Relaxed structures: I41/amd Sn(110) on Fm-3m DyH2(111)

8 cells of Sn(110) on 9 of DyH2(111), with [001] along [1-21]; the film is strained by −0.4% and −0.6% in the plane and +0.5% along its normal. The learned potential PET-MAD placed the film on the substrate, for up to three pairs of terminations. DFT then relaxed up to 6 Å on each side of the interface, with the rest of the substrate held and the rest of the film rigid, and the same atoms of each slab alone.

The interface (Dy36H72Sn48), relaxed in r2SCAN+rVV10:
156
Lattice="0 6.3298 0 -16.4453 -3.1649 0 0 0 36" pbc="T T F"
H -12.797 -1.051 6.54
H -9.142 -1.051 6.54
H -5.488 -1.051 6.54
H -14.624 2.114 6.54
H -10.97 2.114 6.54
H -7.315 2.114 6.54
H -3.661 2.114 6.54
H -0.006 2.114 6.54
H -1.833 5.279 6.54
Dy -14.625 -0.003 7.471
Dy -10.971 -0.003 7.471
Dy -7.316 -0.003 7.471
Dy -3.662 -0.003 7.471
Dy -12.798 3.161 7.471
Dy -9.143 3.162 7.471
Dy -5.489 3.161 7.471
Dy -1.835 3.162 7.471
Dy -0.007 6.326 7.471
H -14.63 -2.113 8.151
H -10.975 -2.113 8.151
H -12.802 1.052 8.151
H -9.148 1.052 8.151
H -5.493 1.052 8.151
H -1.839 1.052 8.151
H -7.321 4.217 8.151
H -3.666 4.217 8.151
H -0.012 4.217 8.151
H -14.626 -0.001 9.66
H -10.972 -0.001 9.66
H -7.317 -0.001 9.66
H -3.663 -0.001 9.66
H -0.009 -0.001 9.66
H -12.799 3.164 9.66
H -9.145 3.164 9.66
H -5.49 3.164 9.66
H -1.836 3.164 9.66
Dy -14.625 -2.113 10.439
Dy -12.798 1.052 10.439
Dy -9.143 1.052 10.439
Dy -5.489 1.052 10.439
Dy -1.834 1.052 10.439
Dy -10.97 4.216 10.439
Dy -7.316 4.216 10.439
Dy -3.661 4.216 10.439
Dy -0.007 4.216 10.439
H -12.799 -1.056 11.186
H -9.144 -1.056 11.186
H -5.49 -1.056 11.186
H -14.626 2.109 11.186
H -10.972 2.109 11.186
H -7.317 2.109 11.186
H -3.663 2.109 11.186
H -0.008 2.109 11.186
H -1.835 5.274 11.186
H -14.616 -2.113 12.68
H -10.967 -2.105 12.675
H -12.795 1.041 12.685
H -9.142 1.041 12.693
H -5.48 1.042 12.693
H -1.831 1.054 12.677
H -7.316 4.218 12.68
H -3.666 4.219 12.684
H -0.01 4.211 12.688
Dy -16.441 -1.07 13.389
Dy -12.789 -1.076 13.401
Dy -9.14 -1.069 13.401
Dy -14.636 2.107 13.375
Dy -10.963 2.116 13.372
Dy -7.315 2.11 13.373
Dy -3.633 2.111 13.389
Dy -5.5 5.252 13.4
Dy -1.846 5.279 13.384
H -12.801 3.15 14.138
H -14.627 -0.01 14.241
H -3.673 -0.007 14.214
H -5.482 3.144 14.175
H -9.134 3.15 14.162
H -1.807 3.171 14.202
H -0.015 6.315 14.188
H -10.953 0.005 14.252
H -7.324 0.004 14.266
H -12.787 -1.133 15.643
H -16.428 -1.049 15.619
H -9.139 -1.012 15.643
H -14.664 2.116 15.637
H -10.93 2.127 15.645
H -7.347 2.131 15.639
H -3.607 2.104 15.64
H -5.495 5.203 15.648
H -1.838 5.281 15.613
H -12.795 0.993 15.772
H -5.48 1.011 15.93
Dy -12.793 3.128 16.339
Dy -0.011 0.039 16.427
Dy -5.491 3.136 16.394
Dy -9.136 3.237 16.381
Dy -3.656 -0.053 16.455
Dy -14.599 -0.031 16.507
Dy -10.995 -0.018 16.514
H -16.416 1.065 16.527
H -9.158 1.069 16.456
Dy -1.809 3.164 16.451
Dy -7.304 0.027 16.557
H -14.612 -2.138 16.74
H -3.65 4.175 16.724
H -1.862 1.058 16.776
H -10.986 4.207 16.845
H -7.291 4.237 16.76
Sn -13.003 1.429 18.961
Sn -4.896 1.448 19.031
Sn -1.098 5.1 19.028
Sn -13.009 -1.699 19.087
Sn -8.978 -1.017 19.117
Sn -0.409 2.016 19.116
Sn -5.068 4.685 19.137
Sn -8.709 2.179 19.228
Sn -15.297 1.143 20.841
Sn -6.916 0.364 21.003
Sn -2.728 1.837 21.022
Sn -11.017 1.874 21.085
Sn -10.993 -1.284 21.175
Sn -2.958 4.985 21.207
Sn -14.979 -2.062 21.277
Sn -6.95 3.569 21.275
Sn -13.114 -0.58 23.274
Sn -4.891 -0.41 23.33
Sn -8.996 1.057 23.315
Sn -0.794 1.191 23.302
Sn -13.056 2.514 23.293
Sn -4.855 2.649 23.279
Sn -9 4.236 23.331
Sn -0.777 4.344 23.289
Sn -15.185 -1.196 25.358
Sn -6.962 -1.196 25.358
Sn -11.073 0.386 25.358
Sn -2.851 0.386 25.358
Sn -15.185 1.968 25.358
Sn -6.962 1.968 25.358
Sn -11.073 3.551 25.358
Sn -2.851 3.551 25.358
Sn -13.128 -1.998 27.5
Sn -9.016 -0.416 27.5
Sn -13.128 1.166 27.5
Sn -4.905 1.166 27.5
Sn -9.016 2.749 27.5
Sn -0.794 2.749 27.5
Sn -4.905 4.331 27.5
Sn -0.794 5.914 27.5
Sn -15.185 -2.786 29.499
Sn -11.073 -1.203 29.499
Sn -15.185 0.379 29.499
Sn -6.962 0.379 29.499
Sn -11.073 1.962 29.499
Sn -2.851 1.962 29.499
Sn -6.962 3.544 29.499
Sn -2.851 5.126 29.499

The strained slab of I41/amd Sn(110) alone (Sn48), relaxed in r2SCAN+rVV10:
48
Lattice="0 6.3298 0 -16.4453 -3.1649 0 0 0 24" pbc="T T F"
Sn -8.754 -0.984 6.776
Sn -12.865 0.598 6.775
Sn -4.643 0.599 6.776
Sn -8.754 2.181 6.776
Sn -0.531 2.179 6.776
Sn -12.865 3.762 6.776
Sn -4.643 3.764 6.776
Sn -0.531 5.344 6.776
Sn -15.118 -2.677 8.712
Sn -11.007 -1.092 8.712
Sn -15.118 0.488 8.711
Sn -6.896 0.491 8.712
Sn -11.007 2.072 8.712
Sn -2.785 2.075 8.712
Sn -6.896 3.656 8.712
Sn -2.785 5.241 8.712
Sn -13.061 -0.767 10.949
Sn -4.838 -0.769 10.949
Sn -8.949 0.814 10.949
Sn -0.726 0.81 10.949
Sn -13.061 2.398 10.949
Sn -4.838 2.396 10.949
Sn -8.949 3.979 10.949
Sn -0.726 3.975 10.949
Sn -15.258 -1.113 13.006
Sn -7.035 -1.113 13.006
Sn -11.146 0.469 13.006
Sn -2.924 0.469 13.006
Sn -15.258 2.052 13.006
Sn -7.035 2.052 13.006
Sn -11.146 3.634 13.006
Sn -2.924 3.634 13.006
Sn -13.201 -1.915 15.148
Sn -9.089 -0.333 15.148
Sn -13.201 1.25 15.148
Sn -4.978 1.25 15.148
Sn -9.089 2.832 15.148
Sn -0.867 2.832 15.148
Sn -4.978 4.415 15.148
Sn -0.867 5.997 15.148
Sn -15.258 -2.703 17.147
Sn -11.146 -1.12 17.147
Sn -15.258 0.462 17.147
Sn -7.035 0.462 17.147
Sn -11.146 2.045 17.147
Sn -2.924 2.045 17.147
Sn -7.035 3.627 17.147
Sn -2.924 5.21 17.147
